Relaxed crystal structures

MgNi6Ge6 (P6/mmm), relaxed in r2SCAN:
{"group": "P6/mmm", "cell": {"a": 5.042, "c": 7.791}, "sites": [["Mg", "1a", 0, 0, 0], ["Ni", "6i", 0.5, 0, 0.2504], ["Ge", "2c", "1/3", "2/3", 0], ["Ge", "2d", "1/3", "2/3", 0.5], ["Ge", "2e", 0, 0, 0.3397]]}

MgV6Sn6 (P6/mmm), relaxed in r2SCAN:
{"group": "P6/mmm", "cell": {"a": 5.448, "c": 9.286}, "sites": [["Mg", "1a", 0, 0, 0], ["V", "6i", 0.5, 0, 0.2491], ["Sn", "2c", "1/3", "2/3", 0], ["Sn", "2d", "1/3", "2/3", 0.5], ["Sn", "2e", 0, 0, 0.3013]]}

Mg7Zn6 (P6/mmm), relaxed in r2SCAN:
{"group": "P6/mmm", "cell": {"a": 5.305, "c": 9.693}, "sites": [["Mg", "1a", 0, 0, 0], ["Zn", "6i", 0.5, 0, 0.2421], ["Mg", "2c", "1/3", "2/3", 0], ["Mg", "2d", "1/3", "2/3", 0.5], ["Mg", "2e", 0, 0, 0.3457]]}

Na5Li6Mg2 (P6/mmm), relaxed in r2SCAN:
{"group": "P6/mmm", "cell": {"a": 6.099, "c": 11.133}, "sites": [["Na", "1a", 0, 0, 0], ["Li", "6i", 0.5, 0, 0.2229], ["Mg", "2c", "1/3", "2/3", 0], ["Na", "2d", "1/3", "2/3", 0.5], ["Na", "2e", 0, 0, 0.3444]]}

Na3Li6Ba2Mg2 (P6/mmm), relaxed in r2SCAN:
{"group": "P6/mmm", "cell": {"a": 6.315, "c": 12.003}, "sites": [["Na", "1a", 0, 0, 0], ["Li", "6i", 0.5, 0, 0.1982], ["Mg", "2c", "1/3", "2/3", 0], ["Na", "2d", "1/3", "2/3", 0.5], ["Ba", "2e", 0, 0, 0.3279]]}

Na3Mg4Zn6 (P6/mmm), relaxed in r2SCAN:
{"group": "P6/mmm", "cell": {"a": 5.38, "c": 10.01}, "sites": [["Na", "1a", 0, 0, 0], ["Zn", "6i", 0.5, 0, 0.2565], ["Na", "2c", "1/3", "2/3", 0], ["Mg", "2d", "1/3", "2/3", 0.5], ["Mg", "2e", 0, 0, 0.3446]]}

Mg3Hf4Al6 (P6/mmm), relaxed in r2SCAN:
{"group": "P6/mmm", "cell": {"a": 5.454, "c": 9.705}, "sites": [["Mg", "1a", 0, 0, 0], ["Al", "6i", 0.5, 0, 0.247], ["Mg", "2c", "1/3", "2/3", 0], ["Hf", "2d", "1/3", "2/3", 0.5], ["Hf", "2e", 0, 0, 0.3526]]}

Hf4Al3 (P6/mmm), no spin, relaxed in r2SCAN:
{"group": "P6/mmm", "cell": {"a": 5.339, "c": 5.405}, "sites": [["Al", "3f", 0.5, 0, 0], ["Hf", "2d", "1/3", "2/3", 0.5], ["Hf", "2e", 0, 0, 0.2599]]}

Na6Li6Mg (P6/mmm), relaxed in r2SCAN:
{"group": "P6/mmm", "cell": {"a": 6.234, "c": 11.082}, "sites": [["Mg", "1a", 0, 0, 0], ["Li", "6i", 0.5, 0, 0.234], ["Na", "2c", "1/3", "2/3", 0], ["Na", "2d", "1/3", "2/3", 0.5], ["Na", "2e", 0, 0, 0.3362]]}

Na6Mg7 (P6/mmm), no spin, relaxed in r2SCAN:
{"group": "P6/mmm", "cell": {"a": 6.197, "c": 11.485}, "sites": [["Mg", "1a", 0, 0, 0], ["Mg", "6i", 0.5, 0, 0.2371], ["Na", "2c", "1/3", "2/3", 0], ["Na", "2d", "1/3", "2/3", 0.5], ["Na", "2e", 0, 0, 0.3458]]}

Ca7Mg6 (P6/mmm), relaxed in r2SCAN:
{"group": "P6/mmm", "cell": {"a": 6.552, "c": 11.587}, "sites": [["Ca", "1a", 0, 0, 0], ["Mg", "6i", 0.5, 0, 0.2413], ["Ca", "2c", "1/3", "2/3", 0], ["Ca", "2d", "1/3", "2/3", 0.5], ["Ca", "2e", 0, 0, 0.336]]}

NaMg6Zn6 (P6/mmm), relaxed in r2SCAN:
{"group": "P6/mmm", "cell": {"a": 5.386, "c": 9.56}, "sites": [["Na", "1a", 0, 0, 0], ["Zn", "6i", 0.5, 0, 0.2428], ["Mg", "2c", "1/3", "2/3", 0], ["Mg", "2d", "1/3", "2/3", 0.5], ["Mg", "2e", 0, 0, 0.3433]]}
